Relaxed crystal structures

Ni5Zn3Ga2 (R-3m), relaxed in r2SCAN:
{"group": "R-3m", "cell": {"a": 4.043, "c": 24.801}, "sites": [["Zn", "3a", 0, 0, 0], ["Ni", "6c", 0, 0, 0.099], ["Zn", "6c", 0, 0, 0.1986], ["Ni", "6c", 0, 0, 0.2994], ["Ga", "6c", 0, 0, 0.4], ["Ni", "3b", 0, 0, 0.5]]}

Ni5Zn3Ga2 (C2/m), relaxed in r2SCAN:
{"group": "C2/m", "cell": {"a": 7.476, "b": 3.815, "c": 8.286, "beta": 97.89}, "sites": [["Ni", "2a", 0, 0, 0], ["Ni", "4i", 0.2006, 0, 0.6006], ["Ni", "4i", 0.4014, 0, 0.2027], ["Zn", "2d", 0, 0.5, 0.5], ["Zn", "4i", 0.3003, 0, 0.904], ["Ga", "4i", 0.1004, 0, 0.2991]]}

Ni2AlSi2 (P-3m1), relaxed in r2SCAN:
{"group": "P-3m1", "cell": {"a": 3.935, "c": 4.664}, "sites": [["Al", "1a", 0, 0, 0], ["Ni", "2d", "1/3", "2/3", 0.1759], ["Si", "2d", "1/3", "2/3", 0.6574]]}

Ni2CuSb2 (P-6m2), relaxed in r2SCAN:
{"group": "P-6m2", "cell": {"a": 4.214, "c": 5.315}, "sites": [["Ni", "2g", 0, 0, 0.254], ["Sb", "1c", "1/3", "2/3", 0], ["Sb", "1f", "2/3", "1/3", 0.5], ["Cu", "1e", "2/3", "1/3", 0]]}

Ni5Zn3Al2 (C2/m), relaxed in r2SCAN:
{"group": "C2/m", "cell": {"a": 7.271, "b": 3.894, "c": 8.379, "beta": 100.85}, "sites": [["Ni", "2a", 0, 0, 0], ["Ni", "4i", 0.2002, 0, 0.6008], ["Ni", "4i", 0.4021, 0, 0.2022], ["Zn", "2d", 0, 0.5, 0.5], ["Zn", "4i", 0.2996, 0, 0.902], ["Al", "4i", 0.1008, 0, 0.3002]]}

Ni5Zn3In2 (C2/m), relaxed in r2SCAN:
{"group": "C2/m", "cell": {"a": 7.62, "b": 3.995, "c": 8.691, "beta": 99.51}, "sites": [["Ni", "2a", 0, 0, 0], ["Ni", "4i", 0.1966, 0, 0.5993], ["Ni", "4i", 0.401, 0, 0.1896], ["Zn", "2d", 0, 0.5, 0.5], ["Zn", "4i", 0.2964, 0, 0.9063], ["In", "4i", 0.1028, 0, 0.2979]]}

Ni5Zn3Ga2 (Cmmm), relaxed in r2SCAN:
{"group": "Cmmm", "cell": {"a": 18.912, "b": 3.781, "c": 3.276}, "sites": [["Ni", "2b", 0.5, 0, 0], ["Ni", "4g", 0.0998, 0, 0], ["Ni", "4g", 0.3014, 0, 0], ["Zn", "2d", 0, 0, 0.5], ["Zn", "4h", 0.2015, 0, 0.5], ["Ga", "4h", 0.3995, 0, 0.5]]}

Ni5Zn3Ga2 (C2/m), relaxed in r2SCAN:
{"group": "C2/m", "cell": {"a": 7.075, "b": 4.004, "c": 8.529, "beta": 104.41}, "sites": [["Ni", "2a", 0, 0, 0], ["Ni", "4i", 0.2005, 0, 0.6015], ["Ni", "4i", 0.4012, 0, 0.2028], ["Zn", "2d", 0, 0.5, 0.5], ["Zn", "4i", 0.3012, 0, 0.9041], ["Ga", "4i", 0.1001, 0, 0.2999]]}

Ni5Zn3Ga2 (C2/m), relaxed in r2SCAN:
{"group": "C2/m", "cell": {"a": 13.58, "b": 3.785, "c": 5.008, "beta": 114.54}, "sites": [["Zn", "2a", 0, 0, 0], ["Zn", "4i", 0.2008, 0, 0.8093], ["Ga", "4i", 0.3982, 0, 0.5974], ["Ni", "2c", 0, 0, 0.5], ["Ni", "4i", 0.1997, 0, 0.3047], ["Ni", "4i", 0.4025, 0, 0.102]]}
